Relaxed crystal structures

MgBe6C2N2 (R-3m), relaxed in r2SCAN:
{"group": "R-3m", "cell": {"a": 3.003, "c": 30.134}, "sites": [["Mg", "3a", 0, 0, 0], ["Be", "6c", 0, 0, 0.271], ["Be", "6c", 0, 0, 0.4378], ["Be", "6c", 0, 0, 0.1458], ["C", "6c", 0, 0, 0.2083], ["N", "6c", 0, 0, 0.3796]]}

Be7C2N2 (R3m), relaxed in r2SCAN:
{"group": "R3m", "cell": {"a": 2.968, "c": 29.504}, "sites": [["Be", "3a", 0, 0, 0.6788], ["Be", "3a", 0, 0, 0.0589], ["Be", "3a", 0, 0, 0.434], ["Be", "3a", 0, 0, 0.8112], ["Be", "3a", 0, 0, 0.1867], ["Be", "3a", 0, 0, 0.5638], ["Be", "3a", 0, 0, 0.9487], ["C", "3a", 0, 0, 0.7492], ["C", "3a", 0, 0, 0.502], ["N", "3a", 0, 0, 0.0019], ["N", "3a", 0, 0, 0.2498]]}

Be6ZnC2N2 (R-3m), relaxed in r2SCAN:
{"group": "R-3m", "cell": {"a": 3.004, "c": 30.254}, "sites": [["Zn", "3a", 0, 0, 0], ["Be", "6c", 0, 0, 0.2715], ["Be", "6c", 0, 0, 0.4382], ["Be", "6c", 0, 0, 0.1458], ["C", "6c", 0, 0, 0.2082], ["N", "6c", 0, 0, 0.3804]]}

Be4CN (R-3m), relaxed in r2SCAN:
{"group": "R-3m", "cell": {"a": 2.938, "c": 34.793}, "sites": [["Be", "6c", 0, 0, 0.0299], ["Be", "6c", 0, 0, 0.2587], ["Be", "6c", 0, 0, 0.446], ["Be", "6c", 0, 0, 0.1483], ["C", "6c", 0, 0, 0.203], ["N", "6c", 0, 0, 0.3949]]}

Be2AlCN (P3m1), relaxed in r2SCAN:
{"group": "P3m1", "cell": {"a": 2.964, "c": 4.906}, "sites": [["Al", "1a", 0, 0, 0], ["Be", "1b", "1/3", "2/3", 0.6575], ["Be", "1c", "2/3", "1/3", 0.3966], ["C", "1c", "2/3", "1/3", 0.7681], ["N", "1b", "1/3", "2/3", 0.2828]]}

MgBe6C2N2 (P-4m2), relaxed in r2SCAN:
{"group": "P-4m2", "cell": {"a": 3.036, "c": 9.063}, "sites": [["Mg", "1a", 0, 0, 0], ["Be", "2e", 0, 0, 0.2676], ["Be", "2f", 0.5, 0.5, 0.2543], ["Be", "1c", 0.5, 0.5, 0.5], ["Be", "1d", 0, 0, 0.5], ["C", "2g", 0, 0.5, 0.6194], ["N", "2g", 0, 0.5, 0.1619]]}

MgBe6C2N2 (I4/mmm), relaxed in r2SCAN:
{"group": "I4/mmm", "cell": {"a": 2.987, "c": 18.071}, "sites": [["Mg", "2a", 0, 0, 0], ["Be", "8g", 0, 0.5, 0.1304], ["Be", "4d", 0, 0.5, 0.25], ["C", "4e", 0, 0, 0.1903], ["N", "4e", 0, 0, 0.42]]}

MgBe6C2N2 (R-3m), relaxed in r2SCAN:
{"group": "R-3m", "cell": {"a": 3.003, "c": 60.255}, "sites": [["Mg", "6c", 0, 0, 0.0417], ["Be", "6c", 0, 0, 0.3228], ["Be", "6c", 0, 0, 0.4062], ["Be", "6c", 0, 0, 0.2394], ["Be", "6c", 0, 0, 0.1146], ["Be", "6c", 0, 0, 0.4689], ["Be", "6c", 0, 0, 0.1771], ["C", "6c", 0, 0, 0.4376], ["C", "6c", 0, 0, 0.1459], ["N", "6c", 0, 0, 0.3519], ["N", "6c", 0, 0, 0.2685]]}

MgBe6C2N2 (R3m), relaxed in r2SCAN:
{"group": "R3m", "cell": {"a": 3.021, "c": 31.43}, "sites": [["Mg", "3a", 0, 0, 0.9365], ["Be", "3a", 0, 0, 0.6742], ["Be", "3a", 0, 0, 0.0515], ["Be", "3a", 0, 0, 0.424], ["Be", "3a", 0, 0, 0.7983], ["Be", "3a", 0, 0, 0.1711], ["Be", "3a", 0, 0, 0.5451], ["C", "3a", 0, 0, 0.7405], ["C", "3a", 0, 0, 0.4877], ["N", "3a", 0, 0, -0.0018], ["N", "3a", 0, 0, 0.2304]]}

MgBe6C2N2 (R-3m), no spin, relaxed in r2SCAN:
{"group": "R-3m", "cell": {"a": 3.003, "c": 30.135}, "sites": [["Mg", "3a", 0, 0, 0], ["Be", "6c", 0, 0, 0.1458], ["Be", "6c", 0, 0, 0.271], ["Be", "6c", 0, 0, 0.4378], ["C", "6c", 0, 0, 0.2083], ["N", "6c", 0, 0, 0.3796]]}
